Relaxed point defects in Cu2ZnSnTe2Se2 (P1)

Each is one defect in a periodic cell, named by the atoms that it adds and removes. Nearby atoms may have rearranged, and its site needn't be the most stable one. Unless it was free, the lattice is the bulk crystal's, which may come from another functional.

One Se vacancy (Cu12Se11Sn6Te12Zn6, charge -2), loosely relaxed in r2SCAN+rVV10:
47
Lattice="2.9531 -8.8125 -5.8751 2.9565 8.8231 -5.8886 11.7538 0.0023 -0.0323" pbc="T T T"
Se 10.491 -1.471 -10.3
Se 16.241 -1.418 -10.284
Te 13.036 1.285 -10.335
Te 7.372 1.525 -10.311
Zn 8.999 0.03 -8.922
Zn 14.861 0.021 -8.883
Cu 5.783 2.939 -8.873
Cu 11.587 -3.027 -8.807
Cu 5.684 -2.932 -8.795
Cu 11.693 3.035 -8.832
Te 7.412 -1.573 -7.464
Te 13.287 -1.616 -7.456
Se 10.29 1.576 -7.464
Te 7.442 4.429 -7.547
Se 4.314 -4.336 -7.408
Se 10.129 -4.325 -7.372
Se 4.308 1.658 -7.44
Te 13.164 4.427 -7.255
Cu 9.324 8.055 -6.319
Cu 8.847 2.878 -6.049
Sn 11.363 6.378 -6.02
Sn 11.687 -5.782 -5.876
Sn 6.285 -5.6 -5.944
Cu 14.629 -3.195 -5.906
Sn 5.796 0.102 -5.944
Sn 11.787 0.119 -5.9
Cu 14.658 2.814 -5.866
Cu 8.674 -3.134 -5.821
Sn 5.88 5.927 -5.839
Cu 2.979 8.692 -5.808
Se 7.388 1.65 -4.562
Te 4.326 -1.664 -4.395
Te 10.156 -1.554 -4.366
Te 10.165 4.34 -4.408
Se 13.236 -4.362 -4.331
Se 13.372 1.479 -4.318
Te 4.259 4.303 -4.253
Se 7.435 -4.019 -3.955
Cu 8.928 0.39 -3.363
Cu 2.87 -0.111 -2.984
Zn 11.9 2.979 -3.001
Zn 5.978 2.797 -2.879
Zn 11.815 -2.959 -2.829
Zn 6.176 -2.352 -2.466
Te 4.773 0.886 -1.584
Se 1.418 -1.385 -1.474
Te 10.343 1.349 -1.541

One Te vacancy (Cu12Se12Sn6Te11Zn6, charge -2), relaxed in r2SCAN+rVV10:
47
Lattice="2.9531 -8.8125 -5.8751 2.9565 8.8231 -5.8886 11.7538 0.0023 -0.0323" pbc="T T T"
Cu 11.836 -0.042 -11.673
Se 16.184 -1.495 -10.327
Te 7.164 1.368 -10.313
Se 10.43 -1.334 -10.202
Te 13.207 1.513 -10.144
Cu 11.345 2.843 -9.199
Zn 8.954 0.125 -8.875
Cu 5.762 -2.872 -8.849
Cu 11.714 -2.848 -8.833
Zn 14.82 -0.159 -8.819
Cu 5.838 2.944 -8.82
Se 10.178 1.721 -7.558
Se 10.262 -4.299 -7.533
Te 7.487 -1.563 -7.462
Se 4.411 1.516 -7.498
Se 4.363 -4.204 -7.407
Te 7.451 4.325 -7.44
Te 13.157 -1.439 -7.275
Sn 12.142 5.624 -6.323
Sn 11.766 -5.742 -5.974
Cu 8.913 -3.097 -6.004
Sn 5.818 -5.726 -5.904
Cu 14.702 -2.978 -5.929
Sn 5.937 0.117 -5.897
Cu 8.886 2.846 -5.86
Sn 5.961 6.045 -5.873
Cu 14.536 8.636 -5.94
Cu 3.255 2.44 -5.719
Sn 11.381 0.219 -5.584
Se 7.385 -4.229 -4.462
Se 13.43 -4.4 -4.433
Se 7.517 1.502 -4.372
Te 4.243 4.374 -4.438
Te 10.245 4.481 -4.438
Te 4.314 -1.489 -4.311
Se 13.392 1.649 -4.313
Te 9.931 -2.078 -3.893
Zn 12.254 -2.717 -3.239
Zn 5.995 2.933 -3.03
Zn 11.903 3.088 -3.026
Zn 6.082 -2.814 -2.866
Cu 8.621 -0.067 -2.88
Cu 2.805 0.051 -2.925
Te 10.348 1.369 -1.665
Se 1.423 -1.327 -1.483
Te 4.511 1.369 -1.51
Se 7.311 -1.4 -1.343

One Te vacancy (Cu12Se12Sn6Te11Zn6, charge -1, atomic moments summing to 0.7 μB), relaxed in r2SCAN+rVV10:
47
Lattice="2.9531 -8.8125 -5.8751 2.9565 8.8231 -5.8886 11.7538 0.0023 -0.0323" pbc="T T T"
Cu 11.849 -0.096 -11.704
Se 16.223 -1.488 -10.361
Te 7.199 1.409 -10.267
Se 10.414 -1.341 -10.212
Te 13.171 1.483 -10.155
Cu 11.342 2.769 -9.069
Cu 11.66 -2.902 -8.892
Zn 14.867 -0.121 -8.896
Cu 5.707 -2.891 -8.834
Zn 8.929 0.062 -8.841
Cu 5.797 2.954 -8.806
Se 10.237 -4.29 -7.51
Te 7.42 -1.589 -7.451
Se 4.367 1.536 -7.49
Se 4.381 -4.268 -7.376
Te 13.281 -1.592 -7.419
Se 10.14 1.648 -7.434
Te 7.435 4.329 -7.443
Sn 12.172 5.653 -6.352
Cu 8.858 -3.109 -5.965
Sn 5.897 -5.729 -5.856
Sn 11.733 -5.728 -5.942
Cu 2.971 -3.059 -5.861
Sn 5.904 0.134 -5.892
Sn 5.923 6.026 -5.861
Cu 14.583 8.698 -5.918
Sn 11.714 0.173 -5.83
Cu 8.832 2.883 -5.828
Cu 3.23 2.464 -5.691
Te 10.275 4.49 -4.474
Se 13.358 -4.37 -4.379
Se 7.471 1.537 -4.366
Te 4.222 4.366 -4.396
Se 7.477 -4.25 -4.345
Te 4.304 -1.505 -4.313
Se 13.371 1.637 -4.284
Te 10.08 -1.659 -4.246
Zn 12.169 -2.665 -3.207
Zn 5.967 2.926 -2.99
Zn 11.841 3.074 -2.989
Zn 6.077 -2.818 -2.868
Cu 2.794 0.023 -2.919
Cu 8.603 -0.023 -2.906
Te 10.319 1.382 -1.626
Se 1.4 -1.314 -1.465
Te 4.499 1.33 -1.502
Se 7.356 -1.402 -1.394

One Zn vacancy (Cu12Se12Sn6Te12Zn5, charge -2), relaxed in r2SCAN+rVV10:
47
Lattice="2.9531 -8.8125 -5.8751 2.9565 8.8231 -5.8886 11.7538 0.0023 -0.0323" pbc="T T T"
Se 10.411 -1.407 -10.266
Te 7.265 1.448 -10.255
Se 16.311 -1.391 -10.243
Te 13.116 1.433 -10.249
Zn 8.96 0.01 -8.857
Zn 14.868 0.047 -8.856
Cu 11.584 2.993 -8.91
Cu 5.762 -2.929 -8.786
Cu 11.651 -2.926 -8.845
Cu 5.831 3.003 -8.766
Te 7.529 4.472 -7.593
Te 13.272 4.31 -7.45
Se 4.372 -4.307 -7.38
Se 10.237 -4.289 -7.423
Te 13.334 -1.582 -7.432
Te 7.415 -1.55 -7.403
Se 4.382 1.617 -7.428
Se 10.237 1.594 -7.446
Cu 8.757 2.88 -5.992
Sn 11.737 6.111 -5.957
Sn 5.991 -5.726 -5.874
Sn 11.777 -5.732 -5.897
Cu 8.773 -3.142 -5.858
Sn 11.748 0.129 -5.912
Cu 14.704 2.81 -5.918
Sn 5.937 5.936 -5.94
Cu 8.902 8.65 -5.941
Cu 14.704 8.697 -5.925
Cu 3.031 -2.992 -5.801
Sn 5.792 0.096 -5.827
Se 13.36 -4.337 -4.379
Te 10.143 -1.529 -4.357
Se 7.466 1.549 -4.423
Se 13.347 1.507 -4.383
Te 10.189 4.375 -4.411
Se 7.357 -4.287 -4.312
Te 4.299 4.354 -4.334
Te 4.483 -1.652 -4.188
Zn 11.897 -2.929 -2.964
Cu 2.83 -0.107 -3.034
Zn 6.038 2.918 -2.961
Zn 11.906 2.974 -2.99
Cu 8.605 -0.01 -2.918
Se 7.229 -1.447 -1.607
Te 4.465 1.3 -1.591
Te 10.336 1.354 -1.598
Se 1.414 -1.376 -1.506

One Sn vacancy (Cu12Se12Sn5Te12Zn6, charge -4), relaxed in r2SCAN+rVV10:
47
Lattice="2.9531 -8.8125 -5.8751 2.9565 8.8231 -5.8886 11.7538 0.0023 -0.0323" pbc="T T T"
Cu 6.011 -0.023 -11.721
Te 7.434 1.627 -10.434
Se 16.346 -1.343 -10.31
Se 10.404 -1.38 -10.207
Te 13.116 1.426 -10.217
Zn 14.88 0.017 -8.873
Zn 8.797 0.099 -8.94
Cu 5.809 2.847 -8.926
Cu 5.653 -2.952 -8.798
Cu 11.638 -2.932 -8.825
Cu 11.591 3.022 -8.843
Se 10.228 1.57 -7.453
Te 7.416 4.309 -7.53
Se 10.233 -4.313 -7.417
Te 7.428 -1.62 -7.444
Te 13.336 -1.592 -7.427
Se 4.394 1.581 -7.403
Te 13.34 4.28 -7.425
Se 4.501 -4.414 -7.341
Cu 3.069 -3.157 -5.955
Cu 8.793 2.808 -5.956
Sn 11.773 -5.755 -5.903
Sn 5.902 0.085 -5.886
Sn 11.773 0.164 -5.899
Sn 5.929 5.994 -5.892
Sn 11.778 6.041 -5.911
Cu 8.747 -3.173 -5.823
Cu 2.995 2.799 -5.834
Se 7.359 -4.468 -4.428
Se 13.364 -4.347 -4.395
Te 10.156 -1.558 -4.378
Se 7.449 1.54 -4.377
Te 10.146 4.339 -4.405
Te 4.306 -1.552 -4.329
Se 13.363 1.525 -4.342
Te 4.334 4.364 -4.287
Zn 6.2 -2.969 -3.046
Zn 11.918 -2.931 -2.966
Cu 8.665 -0.008 -2.954
Cu 2.934 0.05 -2.859
Zn 11.981 3.097 -2.927
Zn 5.936 2.788 -2.813
Te 10.367 1.367 -1.611
Se 1.432 -1.356 -1.53
Se 7.242 -1.312 -1.496
Te 4.287 1.555 -1.336
Cu 5.759 -0.06 -0.057

One Sn vacancy (Cu12Se12Sn5Te12Zn6, charge -3, atomic moments summing to 0.8 μB), relaxed in r2SCAN+rVV10:
47
Lattice="2.9531 -8.8125 -5.8751 2.9565 8.8231 -5.8886 11.7538 0.0023 -0.0323" pbc="T T T"
Cu 6.014 -0.025 -11.72
Te 7.434 1.645 -10.444
Se 16.351 -1.336 -10.309
Se 10.404 -1.383 -10.215
Te 13.101 1.427 -10.238
Zn 8.795 0.101 -8.958
Zn 14.872 0.016 -8.874
Cu 5.819 2.852 -8.919
Cu 5.647 -2.942 -8.803
Cu 11.637 -2.94 -8.831
Cu 11.604 3.01 -8.824
Te 7.432 -1.613 -7.455
Se 10.227 1.562 -7.454
Te 7.419 4.299 -7.513
Se 4.495 -4.394 -7.353
Se 10.22 -4.318 -7.424
Te 13.34 -1.61 -7.439
Se 4.39 1.58 -7.409
Te 13.335 4.284 -7.422
Sn 11.771 -5.749 -5.912
Cu 3.077 -3.145 -5.945
Sn 5.898 0.086 -5.887
Sn 11.778 0.149 -5.903
Cu 8.806 2.802 -5.946
Sn 5.926 5.988 -5.895
Sn 11.775 6.038 -5.903
Cu 8.739 -3.159 -5.833
Cu 2.989 2.792 -5.841
Se 7.395 -4.452 -4.4
Se 13.363 -4.352 -4.395
Te 10.145 -1.559 -4.376
Se 7.446 1.54 -4.374
Te 10.158 4.333 -4.396
Te 4.31 -1.554 -4.316
Se 13.375 1.512 -4.341
Te 4.319 4.369 -4.302
Zn 6.192 -2.972 -3.02
Zn 11.916 -2.934 -2.968
Cu 8.67 0.002 -2.951
Zn 11.992 3.071 -2.93
Cu 2.943 0.056 -2.843
Zn 5.914 2.788 -2.83
Te 10.371 1.367 -1.6
Se 1.43 -1.354 -1.527
Se 7.249 -1.308 -1.499
Te 4.276 1.572 -1.322
Cu 5.754 -0.071 -0.067

One interstitial Se atom (Cu12Se13Sn6Te12Zn6, charge -2), loosely relaxed in r2SCAN+rVV10:
49
Lattice="2.9531 -8.8125 -5.8751 2.9565 8.8231 -5.8886 11.7538 0.0023 -0.0323" pbc="T T T"
Cu 11.706 -0.003 -11.63
Se 16.221 -1.332 -10.297
Se 10.355 -1.373 -10.21
Te 6.983 1.237 -10.214
Te 13.089 1.507 -10.134
Cu 5.648 -2.883 -8.88
Zn 8.861 0.044 -8.851
Cu 11.604 -2.903 -8.832
Zn 14.794 0.016 -8.812
Cu 5.622 2.869 -8.802
Cu 11.872 2.969 -8.46
Te 7.402 4.312 -7.567
Se 4.204 -4.275 -7.538
Se 10.264 -4.358 -7.423
Te 7.385 -1.602 -7.429
Te 13.246 -1.574 -7.398
Se 10.274 1.541 -7.397
Se 4.283 1.57 -7.311
Te 13.526 4.313 -7.131
Sn 6.599 -4.958 -6.489
Cu 8.623 -3.317 -5.979
Cu 8.796 2.839 -6.001
Sn 11.777 -5.794 -5.887
Cu 14.656 -3.128 -5.93
Sn 5.871 0.097 -5.895
Sn 5.916 5.959 -5.9
Sn 11.723 6.039 -5.925
Sn 11.72 0.111 -5.791
Cu 3.08 2.718 -5.608
Se 7.504 1.508 -4.464
Se 13.309 -4.364 -4.366
Te 4.336 -1.641 -4.383
Te 10.085 -1.636 -4.396
Te 10.093 4.368 -4.425
Se 13.351 1.467 -4.287
Se 6.064 -5.919 -4.166
Te 4.388 4.369 -4.212
Se 8.019 -3.943 -3.736
Zn 11.855 2.96 -3.051
Zn 11.834 -2.974 -2.958
Cu 2.836 -0.138 -2.97
Cu 8.623 -0.043 -2.996
Zn 6.092 2.782 -2.935
Zn 6.132 -2.787 -2.849
Te 10.301 1.334 -1.67
Se 1.408 -1.43 -1.561
Te 4.448 1.261 -1.612
Se 7.24 -1.169 -1.378
Cu 11.652 -0.239 -0.202

One interstitial Se atom (Cu12Se13Sn6Te12Zn6, charge -1, atomic moments summing to 0.8 μB), loosely relaxed in r2SCAN+rVV10:
49
Lattice="2.9531 -8.8125 -5.8751 2.9565 8.8231 -5.8886 11.7538 0.0023 -0.0323" pbc="T T T"
Cu 11.704 0.008 -11.658
Se 16.226 -1.323 -10.304
Se 10.367 -1.376 -10.229
Te 6.971 1.214 -10.174
Te 13.094 1.497 -10.142
Cu 5.642 -2.876 -8.905
Cu 11.599 -2.904 -8.831
Zn 8.896 0.027 -8.848
Zn 14.797 0.015 -8.811
Cu 5.624 2.881 -8.784
Cu 11.859 2.955 -8.485
Se 4.267 -4.27 -7.513
Te 7.377 -1.617 -7.452
Te 7.403 4.317 -7.532
Se 10.253 -4.355 -7.427
Te 13.262 -1.589 -7.407
Se 10.269 1.541 -7.389
Se 4.288 1.561 -7.305
Te 13.507 4.322 -7.16
Sn 6.596 -4.991 -6.449
Cu 8.599 -3.309 -5.965
Cu 8.802 2.836 -5.978
Sn 11.776 -5.791 -5.892
Cu 14.689 -3.122 -5.923
Sn 5.877 0.096 -5.888
Sn 5.901 5.965 -5.893
Sn 11.733 6.037 -5.902
Sn 11.728 0.1 -5.815
Cu 3.05 2.723 -5.636
Se 7.513 1.498 -4.451
Se 13.328 -4.372 -4.375
Te 4.331 -1.617 -4.353
Te 10.069 -1.638 -4.432
Te 10.106 4.369 -4.403
Se 13.339 1.47 -4.294
Se 6.011 -5.918 -4.16
Te 4.368 4.366 -4.228
Se 7.988 -3.959 -3.748
Zn 11.838 -2.977 -2.989
Cu 2.814 -0.121 -2.964
Cu 8.646 -0.051 -2.993
Zn 6.094 2.799 -2.963
Zn 11.873 2.966 -3.037
Zn 6.117 -2.782 -2.828
Te 10.318 1.345 -1.665
Se 1.398 -1.427 -1.566
Te 4.437 1.295 -1.622
Se 7.265 -1.183 -1.374
Cu 11.663 -0.227 -0.197

One interstitial Te atom (Cu12Se12Sn6Te13Zn6, charge -2), loosely relaxed in r2SCAN+rVV10:
49
Lattice="2.9531 -8.8125 -5.8751 2.9565 8.8231 -5.8886 11.7538 0.0023 -0.0323" pbc="T T T"
Te 7.282 1.402 -10.295
Te 13.218 1.402 -10.304
Se 10.416 -1.429 -10.239
Se 16.418 -1.372 -10.05
Cu 11.72 2.965 -8.959
Zn 9.031 0.1 -8.85
Cu 5.854 2.977 -8.881
Cu 11.597 -3.003 -8.821
Cu 5.886 -2.911 -8.693
Zn 15.022 0.139 -8.744
Te 13.229 -1.474 -7.553
Te 7.492 4.419 -7.563
Te 11.596 5.73 -7.634
Se 4.354 -4.31 -7.509
Se 10.35 1.648 -7.498
Te 13.734 3.934 -7.521
Te 7.586 -1.552 -7.373
Se 10.249 -4.306 -7.334
Se 4.552 1.658 -7.334
Cu 14.598 -3.098 -6.181
Cu 8.963 2.981 -6.102
Sn 5.879 -5.791 -6.046
Sn 11.853 -5.749 -5.916
Sn 5.915 5.969 -5.886
Cu 8.901 -3.071 -5.797
Sn 6.015 0.139 -5.843
Sn 11.686 0.085 -5.84
Cu 9.035 8.465 -5.842
Cu 2.936 8.575 -5.837
Cu 3.152 2.647 -5.648
Sn 11.037 6.821 -5.168
Te 4.106 -1.477 -4.654
Se 7.536 1.799 -4.564
Se 7.36 -4.391 -4.47
Se 13.474 -4.325 -4.485
Se 13.373 1.458 -4.335
Te 10.193 4.241 -4.272
Te 4.358 4.351 -4.228
Te 10.146 -1.574 -4.124
Zn 5.849 -2.797 -3.274
Cu 8.654 0.302 -3.116
Zn 11.925 2.862 -2.979
Zn 12.046 -3.051 -2.941
Cu 2.852 -0.066 -2.918
Zn 6.095 2.912 -2.905
Se 6.815 -0.879 -2.167
Se 1.44 -1.397 -1.498
Te 4.549 1.257 -1.529
Te 10.388 1.267 -1.541

One interstitial Te atom (Cu12Se12Sn6Te13Zn6, charge -1, atomic moments summing to 0.8 μB), loosely relaxed in r2SCAN+rVV10:
49
Lattice="2.9531 -8.8125 -5.8751 2.9565 8.8231 -5.8886 11.7538 0.0023 -0.0323" pbc="T T T"
Te 7.274 1.393 -10.282
Te 13.211 1.399 -10.262
Se 10.423 -1.435 -10.232
Se 16.401 -1.369 -10.058
Zn 9.037 0.102 -8.85
Cu 5.849 2.982 -8.888
Cu 11.708 2.992 -8.927
Cu 11.597 -3.001 -8.801
Cu 5.878 -2.897 -8.688
Zn 15.034 0.141 -8.72
Te 13.247 -1.484 -7.556
Te 7.486 4.402 -7.558
Te 11.607 5.72 -7.65
Se 4.369 -4.31 -7.506
Se 10.344 1.645 -7.475
Te 13.743 3.929 -7.535
Se 10.235 -4.325 -7.353
Te 7.587 -1.553 -7.38
Se 4.56 1.664 -7.33
Cu 14.623 -3.098 -6.161
Cu 8.956 2.981 -6.073
Sn 5.869 -5.805 -6.03
Sn 11.843 -5.75 -5.926
Sn 6.009 0.131 -5.858
Sn 5.923 5.969 -5.89
Cu 14.683 8.591 -5.87
Cu 8.909 -3.075 -5.813
Sn 11.7 0.077 -5.848
Cu 9.05 8.471 -5.847
Cu 3.145 2.642 -5.653
Sn 11.067 6.826 -5.191
Te 4.103 -1.469 -4.631
Se 7.517 1.773 -4.559
Se 7.364 -4.389 -4.492
Se 13.464 -4.333 -4.495
Se 13.366 1.462 -4.336
Te 10.195 4.287 -4.28
Te 4.338 4.367 -4.249
Te 10.15 -1.568 -4.149
Zn 5.845 -2.819 -3.277
Cu 8.672 0.3 -3.113
Zn 12.047 -3.037 -2.962
Zn 11.935 2.884 -2.992
Cu 2.837 -0.057 -2.903
Zn 6.062 2.899 -2.919
Se 6.837 -0.901 -2.168
Te 10.395 1.292 -1.556
Se 1.427 -1.401 -1.491
Te 4.552 1.244 -1.506

One interstitial Sn atom (Cu12Se12Sn7Te12Zn6, charge +2), relaxed in r2SCAN+rVV10:
49
Lattice="2.9531 -8.8125 -5.8751 2.9565 8.8231 -5.8886 11.7538 0.0023 -0.0323" pbc="T T T"
Se 10.418 -1.397 -10.273
Te 7.255 1.443 -10.251
Te 13.176 1.368 -10.304
Se 16.435 -1.292 -10.135
Cu 11.744 2.896 -8.951
Cu 11.562 -2.935 -8.861
Zn 8.903 -0.052 -8.915
Cu 5.62 2.857 -8.925
Cu 5.759 -2.949 -8.758
Zn 14.846 0.031 -8.802
Te 13.279 -1.625 -7.509
Te 7.192 4.304 -7.511
Se 4.35 -4.327 -7.418
Se 10.232 -4.307 -7.444
Te 7.44 -1.605 -7.415
Se 10.26 1.421 -7.431
Se 4.342 1.591 -7.388
Sn 10.21 4.262 -7.376
Te 13.424 4.31 -7.413
Sn 5.895 -5.794 -5.966
Cu 14.676 -3.112 -5.982
Sn 11.771 -5.727 -5.934
Cu 8.911 -3.042 -5.923
Sn 5.904 0.147 -5.925
Sn 11.845 0.058 -5.852
Cu 8.725 2.756 -5.858
Cu 2.97 8.709 -5.91
Cu 8.812 8.665 -5.936
Cu 2.997 2.793 -5.835
Sn 5.82 6.053 -5.844
Sn 11.952 6.17 -5.785
Se 7.444 -4.321 -4.499
Te 4.177 -1.46 -4.452
Se 13.334 -4.336 -4.418
Se 13.352 1.542 -4.385
Te 10.173 -1.525 -4.335
Se 7.434 1.511 -4.336
Te 4.277 4.356 -4.298
Te 10.227 4.39 -4.282
Zn 5.884 -2.784 -3.139
Zn 11.941 -2.91 -3.009
Cu 8.652 -0.017 -2.957
Zn 6.009 2.949 -2.951
Cu 2.755 0.005 -2.929
Zn 11.918 2.875 -2.934
Te 4.483 1.302 -1.604
Te 10.32 1.321 -1.58
Se 1.388 -1.346 -1.529
Se 7.284 -1.338 -1.535

Se in place of one Cu atom (Cu11Se13Sn6Te12Zn6, charge +1), loosely relaxed in r2SCAN+rVV10:
48
Lattice="2.9531 -8.8125 -5.8751 2.9565 8.8231 -5.8886 11.7538 0.0023 -0.0323" pbc="T T T"
Se 16.199 -1.261 -10.356
Se 10.454 -1.403 -10.208
Te 13.074 1.446 -10.231
Te 7.227 1.337 -10.116
Cu 5.935 -2.632 -9.122
Zn 9.032 0.009 -8.795
Zn 14.755 0.004 -8.811
Cu 11.617 2.987 -8.818
Cu 11.628 -2.898 -8.749
Cu 5.744 2.865 -8.721
Se 4.846 -4.451 -7.997
Te 7.443 4.294 -7.47
Se 10.199 -4.262 -7.393
Te 7.445 -1.573 -7.4
Te 13.325 -1.623 -7.358
Se 4.305 1.551 -7.365
Se 10.226 1.634 -7.402
Te 13.285 4.311 -7.434
Sn 11.743 0.106 -5.97
Sn 11.731 -5.695 -5.858
Se 3.547 -4.052 -5.91
Sn 5.876 0.137 -5.878
Cu 8.778 2.806 -5.875
Cu 14.682 2.813 -5.894
Sn 11.733 6.02 -5.918
Sn 5.964 6.067 -5.942
Cu 8.849 8.668 -5.881
Cu 14.682 8.792 -5.936
Sn 5.76 -5.739 -5.807
Cu 8.821 -3.066 -5.833
Se 7.458 -4.351 -4.36
Se 13.318 1.491 -4.436
Te 4.357 4.403 -4.449
Te 10.094 4.408 -4.372
Te 4.262 -1.515 -4.302
Te 10.141 -1.468 -4.338
Se 7.426 1.559 -4.338
Se 13.196 -4.427 -4.12
Zn 11.877 2.984 -3.153
Zn 6.055 -2.913 -2.957
Zn 11.836 -2.814 -2.881
Cu 2.791 0.028 -2.93
Cu 8.7 0.096 -2.914
Zn 5.969 2.957 -2.915
Se 7.293 -1.314 -1.556
Te 10.378 1.487 -1.578
Se 1.396 -1.28 -1.472
Te 4.484 1.298 -1.517

Te in place of one Cu atom (Cu11Se12Sn6Te13Zn6, charge +1), loosely relaxed in r2SCAN+rVV10:
48
Lattice="2.9531 -8.8125 -5.8751 2.9565 8.8231 -5.8886 11.7538 0.0023 -0.0323" pbc="T T T"
Se 16.205 -1.274 -10.357
Se 10.443 -1.406 -10.23
Te 13.059 1.399 -10.21
Te 7.248 1.327 -10.129
Cu 5.958 -2.625 -9.14
Cu 11.61 -2.899 -8.783
Zn 9.047 0.007 -8.795
Zn 14.806 0.033 -8.825
Cu 11.618 2.978 -8.821
Cu 5.79 2.836 -8.704
Se 4.906 -4.47 -7.997
Te 7.459 4.311 -7.476
Se 10.202 -4.26 -7.407
Te 7.467 -1.583 -7.414
Te 13.255 -1.533 -7.428
Se 10.199 1.655 -7.404
Te 13.262 4.32 -7.42
Se 4.33 1.548 -7.348
Sn 11.716 0.15 -5.96
Sn 5.964 6.06 -5.954
Sn 5.92 0.131 -5.906
Cu 8.757 2.809 -5.865
Cu 14.684 2.824 -5.91
Sn 11.714 6.012 -5.898
Cu 8.855 8.649 -5.899
Cu 14.692 8.776 -5.93
Sn 5.833 -5.789 -5.837
Sn 11.659 -5.73 -5.849
Te 3.394 -3.981 -5.813
Cu 8.836 -3.072 -5.837
Se 13.322 1.496 -4.451
Te 4.37 4.404 -4.471
Se 7.47 -4.365 -4.377
Te 10.097 4.386 -4.355
Te 4.277 -1.524 -4.308
Te 10.128 -1.453 -4.337
Se 7.421 1.552 -4.325
Se 13.076 -4.502 -4.008
Zn 11.907 2.99 -3.141
Zn 6.091 -2.926 -2.956
Cu 2.785 0.037 -2.952
Cu 8.72 0.122 -2.899
Zn 5.962 2.975 -2.928
Zn 11.788 -2.764 -2.835
Se 7.319 -1.319 -1.564
Te 4.506 1.279 -1.554
Se 1.413 -1.274 -1.482
Te 10.394 1.505 -1.547

Te in place of one Zn atom (Cu12Se12Sn6Te13Zn5, charge +1, atomic moments summing to 0.7 μB), loosely relaxed in r2SCAN+rVV10:
48
Lattice="2.9531 -8.8125 -5.8751 2.9565 8.8231 -5.8886 11.7538 0.0023 -0.0323" pbc="T T T"
Cu 11.527 0.071 -11.529
Se 10.358 -1.441 -10.157
Se 16.397 -1.385 -10.164
Te 7.207 1.391 -10.22
Te 13.151 1.468 -10.122
Cu 5.809 -2.973 -8.76
Cu 11.701 -2.942 -8.835
Zn 8.913 -0.002 -8.805
Zn 14.915 0.018 -8.82
Cu 11.56 2.902 -8.775
Cu 5.761 2.954 -8.794
Te 7.451 4.397 -7.569
Se 4.326 -4.339 -7.465
Se 10.288 -4.332 -7.492
Te 13.19 4.351 -7.468
Te 7.422 -1.608 -7.362
Te 13.354 -1.586 -7.426
Se 10.168 1.572 -7.399
Se 4.334 1.651 -7.396
Sn 5.796 -5.863 -5.993
Cu 8.918 -3.139 -5.955
Cu 8.707 2.877 -5.968
Sn 11.755 -5.795 -5.935
Cu 14.653 -3.197 -5.95
Sn 5.827 0.147 -5.917
Sn 11.74 0.123 -5.937
Cu 14.624 2.855 -5.946
Sn 5.922 5.956 -5.912
Cu 14.676 8.679 -5.935
Sn 11.832 6.08 -5.771
Se 7.585 -4.641 -4.641
Se 13.302 -4.397 -4.385
Te 4.22 -1.62 -4.397
Te 10.214 -1.58 -4.368
Se 7.432 1.539 -4.411
Se 13.347 1.497 -4.432
Te 4.268 4.345 -4.37
Te 10.15 4.346 -4.42
Te 6.815 -2.358 -3.148
Zn 11.887 2.925 -3.059
Cu 2.755 -0.084 -3.005
Cu 8.594 -0.077 -3.022
Zn 5.996 2.941 -2.991
Zn 11.925 -2.965 -2.931
Te 4.432 1.283 -1.644
Te 10.365 1.327 -1.647
Se 1.403 -1.392 -1.496
Se 7.449 -0.856 -0.997

Cu in place of one Se atom (Cu13Se11Sn6Te12Zn6, charge +1), relaxed in r2SCAN+rVV10:
48
Lattice="2.9531 -8.8125 -5.8751 2.9565 8.8231 -5.8886 11.7538 0.0023 -0.0323" pbc="T T T"
Te 7.332 1.549 -10.368
Se 10.399 -1.426 -10.268
Se 16.283 -1.334 -10.264
Te 13.044 1.428 -10.281
Zn 8.907 0.05 -8.96
Cu 11.637 -2.942 -8.868
Cu 5.772 2.913 -8.87
Cu 5.649 -2.951 -8.847
Zn 14.805 0.038 -8.829
Cu 11.683 2.82 -8.691
Se 10.227 -4.359 -7.505
Te 7.363 -1.568 -7.532
Te 7.447 4.256 -7.489
Te 13.254 4.312 -7.463
Te 13.29 -1.61 -7.446
Se 10.163 1.538 -7.429
Se 4.354 1.597 -7.428
Se 4.448 -4.312 -7.311
Cu 8.974 -2.921 -6.162
Cu 8.754 8.685 -5.952
Sn 11.759 -5.752 -5.919
Cu 2.988 -3.063 -5.874
Sn 5.88 0.132 -5.908
Sn 11.691 0.062 -5.901
Cu 8.824 2.813 -5.885
Cu 14.649 2.755 -5.91
Sn 5.896 5.966 -5.925
Sn 11.745 6.046 -5.865
Cu 2.965 8.705 -5.894
Sn 6.227 -5.447 -5.65
Se 13.341 -4.355 -4.405
Se 7.452 1.533 -4.386
Se 13.308 1.47 -4.387
Te 4.231 4.349 -4.378
Te 10.037 -1.618 -4.295
Te 4.34 -1.547 -4.294
Te 10.209 4.318 -4.333
Cu 7.984 -4.114 -4.224
Zn 6.123 -2.989 -2.976
Zn 11.91 -2.96 -2.994
Zn 5.928 2.866 -2.999
Cu 2.773 -0.026 -2.925
Cu 8.635 0.035 -2.927
Zn 11.995 2.958 -2.908
Te 10.355 1.347 -1.592
Se 1.382 -1.383 -1.524
Se 7.266 -1.35 -1.53
Te 4.375 1.39 -1.52
